Relaxed surfaces of Rh5Bi8 (P-1)

Miller indices refer to the conventional cell with roughly a = 7.0 Å, b = 7.4 Å, c = 7.4 Å, alpha = 64.2°, beta = 116.9°, gamma = 98.5°. A slab's termination, or an adsorbate's site, needn't be the most stable one. Unless it was free, the lattice is the bulk crystal's, which may come from another functional.

A (100) slab (32 Bi and 20 Rh atoms), relaxed in r2SCAN+rVV10:
52
Lattice="7.44 0 0 -0.9533 13.4006 0 0 0 26.9188" pbc="T T F"
Rh 6.414 13.367 7.49
Bi 5.17 1 8.37
Bi 1.061 7.701 8.446
Bi 6.387 10.925 8.372
Bi 3.206 4.37 8.457
Bi 1.673 1.068 9.057
Bi 6.94 4.391 9.082
Bi 4.817 7.693 9.088
Bi 2.736 11.077 9.084
Rh 4.725 2.987 10.24
Rh 2.605 6.315 10.234
Rh 0.509 9.701 10.248
Rh 5.895 12.978 10.27
Rh 3.808 0.054 10.505
Rh 1.765 3.477 10.498
Rh -0.405 6.794 10.488
Rh 4.985 10.146 10.493
Bi 7.01 2.045 11.395
Bi 2.787 8.781 11.438
Bi 4.866 5.394 11.57
Bi 0.685 12.108 11.599
Bi 3.349 2.044 12.328
Bi 1.152 5.478 12.304
Bi 6.566 8.759 12.324
Bi 4.433 12.203 12.326
Rh 1.035 2.996 13.439
Rh 4.289 9.723 13.48
Bi 0.891 0.516 14.593
Bi 6.198 3.96 14.595
Bi 4.172 7.241 14.615
Bi 1.974 10.675 14.591
Bi 4.639 0.611 15.32
Bi 0.457 7.325 15.348
Bi 2.537 3.938 15.48
Bi 5.754 10.674 15.523
Rh 0.338 2.573 16.426
Rh 5.729 5.925 16.431
Rh 3.559 9.242 16.421
Rh 1.515 12.666 16.414
Rh 5.915 13.142 16.649
Rh 4.815 3.018 16.671
Rh 2.719 6.404 16.685
Rh 0.598 9.732 16.679
Bi 2.588 1.642 17.834
Bi 0.507 5.026 17.83
Bi 5.823 8.328 17.837
Bi 3.651 11.651 17.862
Bi 6.376 1.794 18.547
Bi 4.262 5.018 18.473
Bi 2.118 8.349 18.462
Bi 0.154 11.719 18.549
Rh 5.397 12.752 19.428

A (100) slab (16 Bi and 10 Rh atoms), relaxed in r2SCAN+rVV10 with the first 10 atoms held:
26
Lattice="7.444 0 0 -3.2416 6.6967 0 0 0 25.7508" pbc="T T F"
Bi 0.51 2.025 10.466
Bi 4.185 2.105 11.123
Bi -1.262 5.363 11.121
Rh 1.04 6.322 12.291
Bi 6.584 0.584 13.462
Bi 1.138 3.841 13.459
Bi 4.812 3.921 14.117
Bi 2.72 0.606 14.265
Rh -0.465 2.556 15.281
Rh 1.691 5.95 15.253
Bi 2.165 0.975 7.281
Bi 4.291 4.311 7.272
Bi 5.851 0.993 7.908
Bi 0.512 4.319 7.914
Rh -2.609 6.323 9.047
Rh 2.733 2.932 9.056
Rh 3.581 0.064 9.327
Rh 5.756 3.383 9.313
Bi 2.544 5.394 10.261
Rh 2.601 3.026 15.508
Rh -2.767 6.32 15.495
Bi -0.542 4.963 16.63
Bi 4.779 1.65 16.677
Bi 0.999 1.757 17.392
Bi 3.012 5.003 17.372
Rh -2.228 6.029 18.285

A (10-1) slab (16 Bi and 10 Rh atoms), relaxed in r2SCAN+rVV10:
26
Lattice="7.44 0 0 2.2033 7.2407 0 0 0 23.9206" pbc="T T F"
Bi 8.017 2.472 7.097
Bi 4.358 3.226 7.445
Bi 6.596 6.113 7.517
Rh 2.881 1.071 7.771
Rh 5.84 1.066 7.942
Bi 2.87 6.629 7.974
Rh 6.498 3.823 9.034
Rh 6.997 6.602 10.218
Bi 2.609 1.107 10.35
Bi 6.302 1.538 10.522
Bi 8.682 4.377 10.491
Rh 2.671 6.616 10.742
Bi 4.861 4.986 10.892
Bi 6.898 6.49 13.028
Rh 1.649 4.86 13.179
Bi 3.255 2.697 13.398
Bi 3.078 7.099 13.43
Bi 6.947 3.129 13.57
Rh 4.763 4.874 13.703
Rh 3.058 0.412 14.886
Bi 8.89 4.847 15.947
Rh 3.716 3.169 15.979
Rh 6.675 3.164 16.15
Bi 5.164 5.363 16.403
Bi 5.198 1.01 16.476
Bi 1.539 1.763 16.824

A (1-10) slab (24 Bi and 15 Rh atoms), relaxed in r2SCAN+rVV10 with the first 13 atoms held:
39
Lattice="7.444 0 0 -0.0797 9.4241 0 0 0 26.9906" pbc="T T F"
Bi 4.3 2.392 11.657
Rh 2.697 0.223 12.174
Bi 0.53 2.018 12.203
Rh 4.202 5.025 12.42
Bi 0.431 8.033 12.637
Rh 5.787 0.403 12.665
Bi 4.105 7.658 13.183
Bi 6.504 4.971 13.932
Rh 4.853 2.789 14.396
Bi 2.641 4.456 14.549
Bi 2.602 1.195 14.717
Rh 0.39 2.863 14.87
Bi 6.182 0.68 15.334
Bi 0.024 6.81 7.334
Bi 3.654 6.311 7.797
Bi 0 2.512 7.933
Rh 5.93 4.658 7.936
Bi 3.69 3.105 8.207
Rh 0.066 9.362 8.179
Rh 1.458 4.705 8.327
Bi 2.288 9.384 9.489
Rh 0.58 7.139 10.044
Bi 5.783 8.922 10.074
Bi 5.772 5.629 10.345
Rh 3.519 7.238 10.479
Bi 1.913 5.005 10.903
Bi 1.015 7.437 16.103
Bi 4.753 7.01 16.511
Rh 6.9 5.264 16.595
Rh 1.002 0.635 16.825
Bi 4.702 3.622 17.052
Rh 2.534 5.437 17.067
Bi 0.93 3.27 17.61
Bi 3.19 0.599 18.47
Rh 1.653 7.798 18.679
Rh 4.569 7.91 18.955
Bi 6.924 9.381 19.136
Bi 6.802 6.24 19.235
Bi 3.089 5.82 19.706
